Relaxed surfaces of Sn3Ni5Li (P3m1)

Miller indices refer to the conventional cell with roughly a = 4.3 Å, c = 7.8 Å. A slab's termination, or an adsorbate's site, needn't be the most stable one. Unless it was free, the lattice is the bulk crystal's, which may come from another functional.

A (0001) slab (2 Li, 10 Ni and 6 Sn atoms), relaxed in r2SCAN with the first 6 atoms held:
18
Lattice="4.2861 0 0 -2.1431 3.7119 0 0 0 28.7886" pbc="T T F"
Sn 0 2.475 12.468
Ni 2.143 1.237 12.968
Li 0 0 13.742
Ni 0 2.475 15.046
Ni 2.143 1.237 15.488
Sn 0 0 16.272
Sn 0 1.984 7.323
Ni 2.143 0.73 7.806
Ni 2.143 3.316 8.557
Ni 0 2.552 9.858
Sn 2.143 1.281 10.269
Ni 0 0.058 11.184
Ni 0 2.471 17.682
Sn 2.143 1.235 18.169
Ni 2.143 3.711 19.097
Ni 2.143 1.24 20.602
Sn 0 2.477 20.56
Li 0 0.002 21.859

A (0001) slab (1 Li, 5 Ni and 3 Sn atoms), relaxed in RPBE with the first 5 atoms held:
9
Lattice="4.3607 0 0 -2.1804 3.7765 0 0 0 21.0946" pbc="T T F"
Sn 2.18 1.259 6.343
Ni 0 2.518 6.286
Ni 0 0 7.438
Sn 0 2.518 8.777
Ni 2.18 1.259 9.303
Li 0 0 10.081
Ni 0 2.518 11.378
Ni 2.18 1.259 11.808
Sn 0 0 12.72

A (0001) slab with O added as an adsorbate (3 Li, 15 Ni, 1 O and 9 Sn atoms), relaxed in RPBE with the first 15 atoms held:
28
Lattice="0 7.553 0 -6.5411 3.7765 0 0 0 21.0946" pbc="T T F"
Sn -2.18 1.259 6.343
Ni -4.361 2.518 6.286
Ni 0 2.518 6.286
Sn -4.361 5.035 6.343
Sn 0 5.035 6.343
Ni -2.18 6.294 6.286
Ni 0 0 7.438
Ni -2.18 3.777 7.438
Ni -4.361 7.553 7.438
Sn -4.361 2.518 8.777
Sn 0 2.518 8.777
Sn -2.18 6.294 8.777
Ni -2.18 1.259 9.303
Ni -4.361 5.035 9.303
Ni 0 5.035 9.303
Li -6.528 11.31 10.028
Li -4.327 7.517 10.085
Li -2.074 3.712 10.468
Ni -6.211 6.04 11.294
Ni -4.119 9.813 11.326
Ni -1.855 6.137 11.42
Ni -1.865 8.604 11.734
Ni -4.192 4.913 11.788
Ni -6.193 8.539 11.768
O -2.438 4.498 12.212
Sn -6.211 11.033 12.646
Sn -4.024 7.458 12.767
Sn -1.216 3.085 13.271

A (0001) slab (3 Li, 15 Ni and 9 Sn atoms), relaxed in RPBE with the first 15 atoms held:
27
Lattice="0 7.553 0 -6.5411 3.7765 0 0 0 21.0946" pbc="T T F"
Sn -2.18 1.259 6.343
Ni -4.361 2.518 6.286
Ni 0 2.518 6.286
Sn -4.361 5.035 6.343
Sn 0 5.035 6.343
Ni -2.18 6.294 6.286
Ni 0 0 7.438
Ni -2.18 3.777 7.438
Ni -4.361 7.553 7.438
Sn -4.361 2.518 8.777
Sn 0 2.518 8.777
Sn -2.18 6.294 8.777
Ni -2.18 1.259 9.303
Ni -4.361 5.035 9.303
Ni 0 5.035 9.303
Li -0.006 0.003 10.08
Li -2.186 3.78 10.08
Li -4.367 7.556 10.08
Ni -0.055 2.545 11.374
Ni -2.236 6.321 11.374
Ni -4.416 10.098 11.374
Ni -4.417 5.063 11.812
Ni -0.057 5.063 11.812
Ni -2.237 8.84 11.812
Sn -2.241 3.806 12.715
Sn -4.421 7.583 12.715
Sn -0.06 7.582 12.715

A (0001) slab with CO added as an adsorbate (1 C, 3 Li, 15 Ni, 1 O and 9 Sn atoms), relaxed in RPBE with the first 15 atoms held:
29
Lattice="0 7.553 0 -6.5411 3.7765 0 0 0 21.0946" pbc="T T F"
Sn 0 0 5.858
Sn -2.18 3.777 5.858
Sn -4.361 7.553 5.858
Ni -2.18 1.259 6.786
Ni -4.361 5.035 6.786
Ni 0 5.035 6.786
Ni -4.361 2.518 7.216
Ni 0 2.518 7.216
Ni -2.18 6.294 7.216
Li 0 0 8.491
Li -2.18 3.777 8.491
Li -4.361 7.553 8.491
Ni -2.18 1.259 9.292
Ni -4.361 5.035 9.292
Ni 0 5.035 9.292
Sn -4.361 2.518 9.776
Sn -2.18 6.294 9.776
Sn 0 2.517 9.91
Ni -6.539 3.804 11.127
Ni -2.155 3.762 11.127
Ni -4.384 7.538 11.127
Sn -4.344 5.026 12.204
Sn -6.54 8.827 12.204
Sn -2.193 8.804 12.204
Ni -2.179 6.294 12.269
Ni -4.36 10.069 12.269
Ni -6.538 6.293 12.643
C -6.534 6.29 14.427
O -6.531 6.288 15.586
